Relaxed structures from a DFT study of a Ga dangling bond (backed by three N) near the interface of Si3N4 on the polar faces of Al0.25Ga0.75N

They can include metastable forms and reference structures, such as a clean host or a free molecule. Learned potentials proposed many of the starting structures, and made any amorphous part.

A reaction's end (Al20FGa55H20N146Si50), relaxed in r2SCAN:
292
Lattice="11.4786 0 0 -0.4415 11.4701 0 -0.3003 -0.2072 23.7841" pbc="T T T"
H 7.271 10.323 0.018
N 10.196 1.202 0.475
N 0.041 6.633 0.54
N 9.174 4.41 0.68
N 6.99 1.983 0.783
N 3.831 2.717 0.834
N 0.749 3.524 0.839
N 6.09 5.029 0.767
N 2.125 8.901 0.836
N 10.563 9.683 0.816
N 4.304 11.082 0.777
N 1.636 0.419 0.945
N 3.101 5.807 0.945
N 8.304 7.373 0.916
N 5.243 8.045 0.905
N 7.468 10.426 1.003
Ga 8.742 2.5 1.238
Ga 10.14 7.859 1.326
Al 9.249 10.971 1.307
Ga 6.535 0.28 1.42
Ga 3.36 0.896 1.434
Al 0.404 1.681 1.351
Ga 5.687 3.192 1.393
Ga 10.951 4.875 1.397
Ga 7.835 5.574 1.441
Al 4.764 6.271 1.444
Ga 1.79 7.051 1.369
Al 0.84 10.19 1.408
Ga 2.578 4.099 1.453
Ga 6.987 8.635 1.536
Ga 3.902 9.333 1.491
N 8.791 2.518 3.249
N 9.229 10.94 3.227
N 0.359 1.757 3.269
N 10.965 4.849 3.31
N 10.104 7.845 3.287
N 0.862 10.079 3.32
N 6.528 0.209 3.369
N 3.491 0.957 3.383
N 5.662 3.324 3.354
N 2.577 4.059 3.402
N 7.826 5.55 3.365
N 4.825 6.332 3.367
N 1.736 7.115 3.368
N 6.949 8.616 3.445
N 3.898 9.323 3.418
Ga 1.684 0.448 3.915
Ga 10.097 1.244 3.936
Ga 6.999 2.017 3.925
Ga 9.203 4.289 3.947
Al 3.043 5.832 3.918
Ga 10.547 9.651 3.924
Ga 3.903 2.757 3.984
Ga 0.805 3.521 3.961
Al 6.088 5.06 3.969
Ga -0.032 6.612 3.987
Ga 8.334 7.345 3.971
Al 5.218 8.08 4.008
Al 2.137 8.858 3.991
Ga 7.457 10.436 3.962
Ga 4.345 11.146 4.03
N 3 5.848 5.846
N 1.695 0.463 5.893
N 10.098 1.23 5.89
N 6.991 1.961 5.897
N 3.897 2.754 5.93
N 0.776 3.547 5.918
N 9.255 4.302 5.898
N 6.109 5.047 5.854
N -0.029 6.561 5.939
N 8.338 7.363 5.908
N 5.194 8.131 5.888
N 2.165 8.854 5.894
N 10.538 9.653 5.876
N 7.426 10.457 5.915
N 4.371 11.132 5.986
Al 6.554 0.216 6.523
Ga 8.764 2.502 6.51
Ga 5.675 3.263 6.527
Ga 2.57 4.056 6.518
Al 10.984 4.805 6.52
Ga 7.876 5.561 6.493
Ga 4.776 6.322 6.514
Al 1.723 7.098 6.489
Ga 10.115 7.876 6.529
Ga 6.979 8.645 6.499
Al 3.895 9.365 6.516
Ga 0.832 10.145 6.544
Ga 9.214 10.918 6.538
Ga 3.455 0.968 6.559
Ga 0.384 1.742 6.553
N 6.546 0.218 8.428
N 10.995 4.793 8.416
N 7.831 5.557 8.429
N 1.729 7.1 8.38
N 6.948 8.627 8.443
N 3.925 9.326 8.406
N 3.425 1.005 8.536
N 0.416 1.705 8.526
N 8.76 2.505 8.452
N 5.638 3.289 8.486
N 2.612 4.013 8.48
N 4.83 6.317 8.474
N 10.11 7.914 8.472
N 0.848 10.191 8.519
N 9.218 10.917 8.489
Ga 9.203 4.314 9.028
Al 6.113 5.037 9.049
Ga -0.036 6.606 9.027
Ga 8.319 7.362 9.014
Al 5.227 8.09 9.028
Ga 4.326 11.125 9.037
Al 1.706 0.453 9.149
Ga 10.086 1.237 9.111
Ga 6.985 2.001 9.093
Al 3.908 2.776 9.087
Ga 0.843 3.522 9.132
Ga 3.024 5.82 9.091
Ga 2.157 8.859 9.114
Ga 7.437 10.407 9.08
Ga 10.56 9.694 9.193
N 6.133 5.007 10.94
N -0.013 6.646 10.949
N 8.348 7.384 10.921
N 5.214 8.092 10.914
N 3.915 2.776 10.998
N 9.198 4.315 10.95
N 2.968 5.842 11.038
N 7.442 10.408 11.037
N 4.277 11.046 10.988
N 1.689 0.455 11.094
N 10.072 1.296 11.054
N 7.042 1.98 11.063
N 0.822 3.497 11.132
N 2.185 8.81 11.082
N 10.564 9.76 11.213
Ga 3.491 0.969 11.504
Ga 10.968 4.871 11.531
Ga 6.487 0.161 11.593
Al 8.79 2.582 11.583
Ga 7.865 5.625 11.584
Ga 4.788 6.276 11.561
Ga 10.101 7.903 11.606
Ga 6.987 8.598 11.568
Al 3.934 9.264 11.616
Al 0.348 1.715 11.659
Ga 5.69 3.243 11.654
Al 1.673 7.073 11.68
Ga 2.599 4.066 11.796
Ga 9.131 11.029 11.775
Ga 0.944 10.108 11.884
H 0.24 1.499 13.232
N 6.088 -0.055 13.403
F 3.892 1.223 13.417
N 8.944 2.949 13.385
N 6.977 8.278 13.45
N 10.795 5.203 13.455
N 8.076 5.774 13.496
N 5 6.114 13.455
N 1.393 7.159 13.549
N 9.992 7.82 13.497
N 4.055 8.695 13.558
N 5.58 3.161 13.711
N 2.948 4.274 13.664
N 9.009 -0.002 13.803
N 1.573 9.84 13.818
H -0.017 4.535 13.879
Si 9.146 4.567 13.936
H 4.267 9.631 13.947
H 6.544 3.391 13.969
Si 8.393 7.418 14.009
Si 5.486 7.619 14.047
Si -0.214 6.843 14.12
Si 4.559 4.652 14.21
H 0.437 2.647 14.301
Si 2.383 8.348 14.321
Si 5.463 1.291 14.36
H 9.307 10.978 14.358
Si 6.935 11.195 14.488
Si 8.797 1.727 14.568
N 0.543 3.387 15.007
N 7.205 1.385 15.101
Si 2.169 3.89 15.128
Si 0.888 10.61 15.114
N 1.507 0.811 15.386
N 10.661 10.643 15.535
N 9.195 4.324 15.603
N 3.361 2.732 15.725
N 8.461 7.859 15.715
N 4.634 0.434 15.784
N 10.07 1.835 15.77
N 5.685 7.655 15.758
N 6.582 10.179 15.793
N 4.706 4.831 15.944
N -0.386 6.792 15.871
Si 10.604 3.453 16.029
N 2.804 8.05 16.008
Si -0.123 0.807 16.136
Si 3.01 1.168 16.158
H 9.036 5.118 16.21
N 1.946 5.249 16.251
Si 7.031 8.593 16.297
Si 4.537 3.339 16.84
Si 9.802 7.586 16.752
Si 4.368 7.927 16.753
N 1.28 10.025 16.753
Si 5.258 10.863 16.78
H 6.393 2.035 16.894
Si 0.496 5.748 17.008
Si 3.442 5.389 17.055
Si -0.371 10.198 17.155
N 4.244 9.567 17.401
N 11.065 4.206 17.47
Si 2.507 9.167 17.456
N 5.695 2.354 17.575
H 6.805 6.045 17.695
N 2.58 1.35 17.804
N 10.297 8.915 17.798
N -0.159 0.315 17.863
N 9.394 6.434 17.943
N 6.855 0.117 18.035
N 4.05 6.698 17.953
N 7.083 8.764 18.012
N 3.497 4.004 18.061
H 2.011 0.622 18.208
N 0.602 6.743 18.445
H 8.75 2.135 18.485
Si 7.924 5.992 18.65
Si 7.369 10.356 18.738
Si 2.664 2.736 18.797
Si 10.056 3.884 18.911
Si 5.923 1.276 19.005
N 9.634 2.203 18.986
N 8.35 4.428 19.198
Si 10.563 6.51 19.227
N 2.101 8.848 19.193
Si 10.353 0.682 19.28
N 8.974 10.667 19.369
Si 10.108 9.295 19.501
Si 6.497 8.123 19.574
Si 4.269 6.277 19.676
N 4.976 -0.057 19.813
N 1.285 3.028 19.824
Si 1.601 7.267 19.796
N 10.922 4.977 19.937
N 3.792 2.312 19.997
N 5.422 4.906 20.024
N 2.56 5.859 20.133
N 7.495 6.861 20.105
N 4.889 7.923 20.128
N 6.391 2.48 20.229
N 9.898 7.769 20.175
N 6.635 9.752 20.176
Si 7.105 4.046 20.294
N 2.137 0.318 20.373
Si 1.714 10.063 20.439
Si 1.118 4.654 20.471
N -0.032 9.887 20.459
Si 4.888 3.374 20.613
Si 3.77 0.746 20.652
Si 4.779 9.739 20.657
Si 1.122 1.597 20.91
N 10.982 0.936 21
H -0.392 10.701 20.973
Si 8.691 7.374 21.325
N 0.703 7.37 21.42
H 0.161 8.234 21.378
N 3.136 9.877 21.533
Si 7.258 10.094 21.773
N 8.363 0.284 22.016
N 7.346 4.321 22.035
N 0.771 4.831 22.186
N 9.544 6.031 22.221
N 8.205 8.747 22.18
H 7.558 0.829 22.349
N 4.069 0.943 22.334
N 4.507 3.651 22.273
N 5.529 10.148 22.265
Si 9.804 1.258 22.372
N 1.663 2.297 22.398
N 10.105 3.038 22.38
H 5.475 6.146 22.396
Si -0.165 6.244 22.501
Si 8.956 4.406 22.688
Si 5.764 4.754 22.796
Si 4.047 10.829 22.81
Si 3.421 2.415 22.896
Si 0.367 3.351 22.898
H 1.901 8.673 23.598
H 10.211 9.452 23.575
H 7.947 7.326 23.689
H 4.972 7.897 23.668

A reaction's end (Al20FGa55H22N146Si50), relaxed in HSE06:
294
Lattice="11.4786 0 0 -0.4415 11.4701 0 -0.3003 -0.2072 23.7841" pbc="T T T"
H 7.295 10.312 0.021
N 10.205 1.193 0.476
N 0.046 6.622 0.535
N 9.18 4.399 0.679
N 6.998 1.972 0.805
N 3.838 2.706 0.832
N 0.757 3.513 0.837
N 6.096 5.018 0.765
N 2.13 8.891 0.847
N 10.57 9.673 0.827
N 4.311 11.067 0.772
N 8.312 7.364 0.919
N 5.25 8.033 0.915
N 1.643 0.408 0.961
N 3.106 5.797 0.966
N 7.477 10.413 1.008
Ga 8.751 2.49 1.242
Ga 10.147 7.849 1.331
Al 9.258 10.961 1.317
Ga 6.543 0.265 1.423
Ga 3.37 0.885 1.435
Al 0.412 1.67 1.357
Ga 5.692 3.183 1.396
Ga 10.959 4.864 1.393
Ga 7.84 5.564 1.44
Ga 1.794 7.042 1.373
Al 0.845 10.181 1.423
Ga 2.585 4.085 1.457
Al 4.77 6.259 1.453
Ga 6.994 8.622 1.542
Ga 3.907 9.321 1.496
N 9.234 10.929 3.234
N 0.365 1.748 3.274
N 8.799 2.508 3.252
N 10.971 4.838 3.307
N 10.109 7.832 3.292
N 0.868 10.067 3.331
N 6.532 0.196 3.372
N 3.5 0.947 3.385
N 5.666 3.314 3.357
N 2.582 4.045 3.406
N 7.833 5.538 3.365
N 4.833 6.32 3.374
N 1.739 7.104 3.372
N 6.955 8.604 3.45
N 3.904 9.313 3.422
Ga 1.693 0.439 3.915
Ga 10.104 1.234 3.938
Ga 7.004 2.005 3.922
Ga 9.21 4.279 3.948
Al 3.048 5.821 3.917
Ga 10.553 9.637 3.927
Ga 3.909 2.747 3.989
Ga 0.809 3.514 3.963
Al 6.095 5.048 3.972
Ga -0.027 6.599 3.992
Ga 8.338 7.333 3.975
Al 5.223 8.069 4.012
Al 2.145 8.844 3.996
Ga 7.46 10.425 3.965
Ga 4.351 11.135 4.035
N 3.006 5.834 5.848
N 1.701 0.452 5.894
N 10.102 1.219 5.891
N 6.994 1.95 5.895
N 3.9 2.742 5.935
N 0.781 3.537 5.919
N 9.259 4.293 5.899
N 6.114 5.035 5.858
N -0.025 6.549 5.943
N 8.343 7.351 5.911
N 5.2 8.119 5.891
N 2.171 8.842 5.897
N 10.543 9.64 5.878
N 7.43 10.445 5.916
N 4.374 11.122 5.99
Al 6.559 0.205 6.524
Ga 8.766 2.492 6.506
Ga 5.678 3.251 6.528
Ga 2.572 4.045 6.522
Al 10.989 4.793 6.525
Ga 7.881 5.55 6.495
Ga 4.781 6.311 6.513
Al 1.728 7.085 6.49
Ga 10.12 7.864 6.533
Ga 6.984 8.634 6.501
Al 3.901 9.352 6.517
Ga 0.837 10.134 6.542
Ga 9.219 10.906 6.535
Ga 3.458 0.957 6.564
Ga 0.389 1.731 6.551
N 6.552 0.207 8.428
N 8.758 2.497 8.446
N 11 4.779 8.422
N 7.835 5.546 8.43
N 1.733 7.088 8.381
N 6.954 8.616 8.444
N 3.93 9.315 8.408
N 3.429 0.993 8.543
N 0.418 1.693 8.522
N 5.64 3.278 8.486
N 2.611 4.003 8.487
N 4.834 6.306 8.473
N 10.113 7.9 8.474
N 0.851 10.177 8.515
N 9.222 10.902 8.483
Ga 9.204 4.301 9.028
Ga -0.032 6.593 9.027
Ga 8.321 7.35 9.017
Al 5.234 8.079 9.028
Ga 4.335 11.112 9.035
Al 1.703 0.439 9.146
Ga 10.083 1.226 9.095
Ga 6.987 1.992 9.094
Al 3.909 2.768 9.09
Ga 0.845 3.502 9.142
Al 6.116 5.027 9.051
Ga 3.029 5.812 9.089
Ga 2.161 8.848 9.11
Ga 7.443 10.396 9.079
Ga 10.563 9.682 9.192
N 9.2 4.306 10.95
N 6.135 4.995 10.941
N 8.352 7.372 10.924
N 5.223 8.082 10.916
N 10.059 1.287 11.024
N 3.915 2.77 11.004
N 2.975 5.841 11.036
N -0.009 6.632 10.951
N 7.454 10.395 11.034
N 4.286 11.034 10.988
N 1.687 0.434 11.085
N 7.04 1.969 11.062
N 0.82 3.475 11.15
N 2.189 8.802 11.079
N 10.567 9.747 11.211
Ga 3.491 0.956 11.475
Ga 10.97 4.857 11.532
Ga 6.5 0.145 11.595
Al 8.791 2.571 11.575
Ga 7.868 5.613 11.584
Ga 4.797 6.268 11.563
Ga 10.104 7.891 11.607
Ga 6.997 8.589 11.57
Al 3.939 9.252 11.611
Al 0.33 1.681 11.665
Ga 5.694 3.233 11.661
Al 1.676 7.067 11.68
Ga 2.604 4.075 11.791
Ga 9.142 11.027 11.772
Ga 0.943 10.094 11.879
H 0.008 1.306 13.205
H 2.224 2.272 13.204
N 6.141 -0.084 13.409
F 4.019 1.174 13.399
H 1.772 1.709 13.404
N 8.958 2.938 13.379
N 10.804 5.193 13.457
N 8.088 5.76 13.494
N 5.029 6.105 13.455
N 1.394 7.157 13.55
N 9.996 7.806 13.499
N 6.99 8.269 13.455
N 4.062 8.683 13.557
N 5.601 3.157 13.721
N 2.965 4.314 13.67
N 9.038 -0.011 13.807
N 1.577 9.831 13.82
H -0.012 4.528 13.881
Si 9.159 4.555 13.93
H 4.278 9.617 13.941
H 6.562 3.396 13.973
Si 8.401 7.401 14.012
Si 5.498 7.612 14.046
Si -0.211 6.833 14.12
Si 4.577 4.65 14.216
H 0.421 2.635 14.329
Si 2.391 8.342 14.32
Si 5.513 1.268 14.359
H 9.344 10.981 14.356
Si 6.973 11.175 14.498
Si 8.823 1.715 14.562
N 0.554 3.383 15.01
N 7.233 1.369 15.102
Si 2.183 3.9 15.129
Si 0.895 10.59 15.123
N 1.52 0.792 15.397
N 10.673 10.633 15.546
N 9.206 4.311 15.597
N 3.364 2.727 15.712
N 8.468 7.84 15.72
N 4.66 0.434 15.784
N 10.09 1.829 15.771
N 5.694 7.647 15.757
N 6.606 10.17 15.807
N -0.382 6.779 15.871
Si 10.612 3.448 16.031
N 4.706 4.822 15.95
N 2.815 8.042 16.008
Si -0.11 0.794 16.142
Si 3.032 1.161 16.157
H 9.039 5.101 16.203
N 1.948 5.241 16.262
Si 7.041 8.58 16.299
Si 4.537 3.327 16.835
Si 9.81 7.572 16.754
Si 4.379 7.92 16.752
N 1.289 10.011 16.758
Si 5.275 10.856 16.782
H 6.388 2.014 16.895
Si 0.492 5.739 17.012
Si 3.446 5.38 17.06
Si -0.361 10.188 17.164
N 4.253 9.559 17.394
N 11.066 4.204 17.471
Si 2.519 9.154 17.452
N 5.69 2.338 17.572
H 6.814 6.043 17.703
N 2.593 1.345 17.799
N 10.305 8.902 17.799
N -0.147 0.304 17.867
N 9.406 6.422 17.949
N 6.854 0.11 18.04
N 4.056 6.692 17.954
N 7.09 8.753 18.016
N 3.506 3.993 18.062
H 2.03 0.613 18.203
N 0.606 6.735 18.445
H 8.751 2.133 18.523
Si 7.935 5.986 18.656
Si 7.372 10.349 18.736
Si 2.678 2.723 18.8
Si 10.065 3.881 18.912
Si 5.915 1.272 19.005
N 9.652 2.2 18.987
N 8.36 4.422 19.204
Si 10.572 6.504 19.233
N 2.113 8.835 19.189
Si 10.365 0.675 19.283
N 8.98 10.661 19.364
Si 10.112 9.287 19.497
Si 6.505 8.114 19.575
Si 4.276 6.271 19.674
N 4.986 -0.069 19.814
N 1.301 3.023 19.826
Si 1.607 7.256 19.79
N 10.935 4.97 19.938
N 3.808 2.292 19.994
N 5.426 4.9 20.034
N 2.566 5.851 20.129
N 7.502 6.85 20.108
N 4.897 7.916 20.125
N 6.397 2.479 20.222
N 9.901 7.764 20.178
N 6.642 9.743 20.175
Si 7.107 4.048 20.295
N 2.143 0.309 20.365
N -0.021 9.879 20.446
Si 1.724 10.053 20.428
Si 1.13 4.649 20.47
Si 4.897 3.361 20.613
Si 3.777 0.726 20.656
Si 4.789 9.735 20.653
Si 1.134 1.592 20.907
N 10.994 0.926 21.003
H -0.378 10.693 20.96
Si 8.695 7.363 21.324
N 0.701 7.353 21.404
H 0.156 8.212 21.353
N 3.147 9.88 21.522
Si 7.267 10.08 21.771
N 8.38 0.265 22.025
N 7.352 4.312 22.035
N 0.778 4.818 22.185
N 9.549 6.018 22.217
N 8.204 8.731 22.182
H 7.574 0.814 22.338
N 4.072 0.931 22.335
N 4.514 3.634 22.272
N 5.537 10.14 22.258
Si 9.817 1.244 22.378
N 1.672 2.287 22.397
N 10.113 3.023 22.386
H 5.471 6.131 22.396
Si -0.164 6.228 22.493
Si 8.962 4.394 22.689
Si 5.769 4.74 22.792
Si 4.057 10.819 22.805
Si 3.426 2.403 22.894
Si 0.373 3.339 22.897
H 1.898 8.673 23.611
H 10.223 9.448 23.589
H 7.959 7.322 23.694
H 4.979 7.878 23.68

A reaction's end (Al20FGa55H22N146Si50), relaxed in HSE06 under constraints:
294
Lattice="11.4786 0 0 -0.4415 11.4701 0 -0.3003 -0.2072 23.7841" pbc="T T T"
H 7.276 10.325 0.018
N 10.196 1.204 0.471
N 0.037 6.635 0.531
N 9.172 4.412 0.677
N 6.989 1.985 0.795
N 3.83 2.719 0.831
N 0.748 3.526 0.834
N 6.086 5.033 0.761
N 2.12 8.905 0.84
N 10.559 9.686 0.822
N 4.304 11.081 0.77
N 8.302 7.378 0.915
N 5.241 8.048 0.909
N 1.634 0.42 0.95
N 3.097 5.812 0.954
N 7.466 10.426 1.002
Ga 8.74 2.503 1.241
Ga 10.137 7.862 1.33
Al 9.247 10.973 1.313
Ga 6.536 0.281 1.421
Ga 3.36 0.897 1.432
Al 0.403 1.682 1.353
Ga 5.686 3.197 1.393
Ga 10.949 4.877 1.39
Ga 7.831 5.579 1.437
Al 4.76 6.275 1.448
Ga 1.785 7.056 1.369
Al 0.835 10.194 1.418
Ga 2.577 4.101 1.452
Ga 6.984 8.636 1.541
Ga 3.897 9.334 1.491
N 8.789 2.522 3.246
N 9.222 10.941 3.229
N 0.353 1.761 3.266
N 10.96 4.853 3.301
N 10.098 7.845 3.288
N 0.856 10.08 3.324
N 6.523 0.21 3.366
N 3.489 0.96 3.377
N 5.659 3.329 3.35
N 2.571 4.062 3.397
N 7.823 5.554 3.359
N 4.822 6.337 3.367
N 1.728 7.119 3.364
N 6.943 8.619 3.448
N 3.893 9.327 3.415
Ga 1.682 0.451 3.909
Ga 10.093 1.246 3.933
Ga 6.995 2.018 3.919
Ga 9.199 4.293 3.944
Al 3.038 5.837 3.912
Ga 10.54 9.652 3.924
Ga 3.899 2.761 3.979
Ga 0.798 3.527 3.954
Al 6.085 5.065 3.966
Ga -0.037 6.613 3.987
Ga 8.325 7.348 3.973
Al 5.211 8.086 4.012
Al 2.135 8.859 3.992
Ga 7.448 10.44 3.966
Ga 4.34 11.148 4.029
N 6.104 5.055 5.848
N 2.995 5.853 5.838
N 1.687 0.464 5.881
N 10.09 1.23 5.883
N 6.986 1.963 5.888
N 3.89 2.757 5.919
N 0.767 3.55 5.905
N 9.247 4.306 5.892
N -0.036 6.564 5.937
N 8.328 7.367 5.908
N 5.186 8.138 5.891
N 2.161 8.857 5.891
N 10.526 9.654 5.873
N 7.416 10.46 5.916
N 4.363 11.135 5.978
Al 6.542 0.22 6.524
Ga 3.446 0.969 6.55
Ga 0.378 1.744 6.541
Ga 8.758 2.504 6.502
Ga 5.67 3.268 6.509
Ga 2.56 4.062 6.501
Al 10.978 4.806 6.516
Ga 7.87 5.564 6.491
Ga 4.769 6.329 6.51
Al 1.718 7.1 6.486
Ga 10.106 7.877 6.528
Ga 6.969 8.651 6.504
Al 3.888 9.373 6.523
Ga 0.824 10.146 6.533
Ga 9.203 10.921 6.536
N 6.53 0.226 8.427
N 8.756 2.508 8.442
N 10.988 4.792 8.412
N 7.826 5.559 8.425
N 1.721 7.101 8.377
N 6.937 8.634 8.449
N 3.913 9.344 8.416
N 3.41 1.011 8.51
N 0.406 1.707 8.506
N 5.639 3.299 8.458
N 2.6 4.022 8.453
N 4.822 6.327 8.47
N 10.096 7.909 8.468
N 0.831 10.181 8.499
N 9.2 10.918 8.488
Al 3.901 2.783 9.047
Ga 9.195 4.314 9.022
Al 6.104 5.044 9.038
Ga -0.044 6.604 9.018
Ga 8.304 7.363 9.013
Al 5.212 8.103 9.033
Al 1.695 0.446 9.13
Ga 10.082 1.239 9.098
Ga 6.978 2.011 9.073
Ga 0.844 3.515 9.12
Ga 3.018 5.819 9.083
Ga 2.145 8.862 9.108
Ga 7.415 10.418 9.085
Ga 4.303 11.153 9.067
Ga 10.544 9.691 9.177
N 3.926 2.83 10.918
N 9.194 4.313 10.947
N 6.13 5.017 10.933
N -0.025 6.635 10.942
N 8.326 7.382 10.923
N 5.192 8.109 10.923
N 1.633 0.413 11.031
N 10.059 1.294 11.042
N 7.038 2 11.04
N 2.966 5.844 11.028
N 4.242 11.099 11.011
N 0.828 3.487 11.122
N 2.161 8.805 11.084
N 7.409 10.423 11.052
N 10.522 9.738 11.192
Ga 10.971 4.854 11.516
Ga 6.451 0.199 11.593
Ga 3.395 1.054 11.611
Al 0.351 1.693 11.633
Al 8.785 2.578 11.568
Ga 5.671 3.243 11.594
Ga 7.859 5.619 11.58
Ga 4.779 6.281 11.552
Ga 10.082 7.885 11.598
Ga 6.97 8.603 11.566
Al 3.902 9.294 11.614
Al 1.665 7.053 11.67
Ga 9.118 11.028 11.745
Ga 2.62 4.056 11.779
Ga 0.888 10.083 11.846
H 3.091 1.721 13.036
H 0.233 1.472 13.215
N 6.195 0.152 13.442
N 8.955 2.929 13.379
N 10.791 5.173 13.448
N 5.038 6.088 13.447
N 8.074 5.748 13.5
N 1.398 7.044 13.544
N 9.982 7.786 13.49
N 6.971 8.267 13.453
F 3.244 11.155 13.516
N 4.021 8.64 13.565
N 2.975 4.295 13.661
N 9.061 0.002 13.816
H 2.95 0.205 13.789
N 5.605 3.146 13.759
H 6.576 3.442 13.917
H -0.013 4.514 13.86
Si 9.157 4.548 13.926
N 1.349 9.642 13.852
Si 8.386 7.393 14.006
Si 5.479 7.6 14.041
H 4.206 9.547 14.007
Si -0.223 6.81 14.107
Si 4.569 4.654 14.221
H 0.482 2.636 14.302
Si 2.333 8.265 14.321
H 9.356 10.981 14.371
Si 5.753 1.423 14.543
Si 7.007 11.21 14.512
Si 8.907 1.724 14.577
N 0.591 3.372 15.009
Si 2.199 3.913 15.12
N 7.361 1.402 15.245
Si 0.84 10.495 15.158
N 1.606 0.706 15.367
N 9.229 4.298 15.593
N 10.644 10.663 15.581
N 3.378 2.743 15.717
N 8.457 7.844 15.715
N 4.737 0.537 15.818
N 10.165 1.838 15.767
N 5.682 7.659 15.753
N 6.599 10.183 15.79
N -0.39 6.786 15.866
Si 10.653 3.461 16.025
N 4.701 4.845 15.956
N 2.795 8.028 16.016
Si -0.042 0.808 16.149
Si 3.07 1.178 16.167
H 9.05 5.082 16.204
N 1.947 5.255 16.255
Si 7.032 8.589 16.289
Si 9.799 7.575 16.75
Si 4.367 7.936 16.744
N 1.236 9.961 16.79
Si 5.289 10.876 16.791
Si 4.541 3.358 16.855
H 6.452 2.106 16.975
Si 0.495 5.757 17.008
Si 3.437 5.405 17.06
Si -0.401 10.204 17.198
N 4.227 9.589 17.358
N 11.081 4.218 17.471
Si 2.497 9.141 17.462
N 5.709 2.402 17.613
H 6.812 6.055 17.698
N 2.586 1.363 17.792
N 10.26 8.912 17.807
N -0.122 0.329 17.884
N 9.403 6.424 17.947
N 6.847 0.129 18.048
N 4.052 6.712 17.957
N 7.072 8.777 18.007
N 3.492 4.016 18.066
H 2.046 0.621 18.208
N 0.604 6.757 18.442
H 8.742 2.149 18.541
Si 7.93 5.994 18.654
Si 7.369 10.367 18.739
Si 2.676 2.74 18.802
Si 10.064 3.897 18.904
Si 5.904 1.291 19.025
N 9.654 2.217 18.981
N 8.356 4.432 19.204
Si 10.57 6.516 19.23
N 2.12 8.841 19.204
Si 10.368 0.696 19.289
N 8.979 10.682 19.36
Si 10.097 9.295 19.507
Si 6.5 8.129 19.57
Si 4.273 6.283 19.675
N 4.981 -0.064 19.815
N 1.307 3.032 19.832
Si 1.602 7.265 19.797
N 10.936 4.982 19.932
N 3.826 2.293 19.973
N 5.423 4.908 20.031
N 2.562 5.861 20.131
N 7.496 6.864 20.102
N 4.894 7.93 20.125
N 6.402 2.486 20.247
N 9.897 7.77 20.181
N 6.643 9.755 20.175
Si 7.106 4.058 20.301
N 2.14 0.32 20.363
N -0.027 9.89 20.445
Si 1.72 10.062 20.433
Si 1.128 4.66 20.472
Si 4.896 3.37 20.618
Si 3.773 0.734 20.657
Si 4.785 9.743 20.658
Si 1.131 1.601 20.911
N 10.992 0.938 21.006
H -0.381 10.709 20.954
Si 8.688 7.37 21.325
N 0.697 7.363 21.406
H 0.151 8.223 21.356
N 3.142 9.893 21.527
Si 7.264 10.092 21.773
N 8.376 0.276 22.02
N 7.344 4.332 22.037
N 0.771 4.829 22.184
N 9.542 6.027 22.214
N 8.201 8.741 22.178
H 7.568 0.827 22.328
N 4.068 0.946 22.333
N 4.502 3.649 22.269
N 5.533 10.153 22.258
Si 9.81 1.256 22.382
N 1.667 2.299 22.397
N 10.104 3.035 22.382
H 5.453 6.143 22.39
Si -0.171 6.239 22.495
Si 8.954 4.406 22.69
Si 5.757 4.756 22.791
Si 4.053 10.833 22.807
Si 3.419 2.416 22.896
Si 0.365 3.35 22.896
H 1.89 8.687 23.604
H 10.211 9.46 23.584
H 7.948 7.338 23.691
H 4.972 7.893 23.674
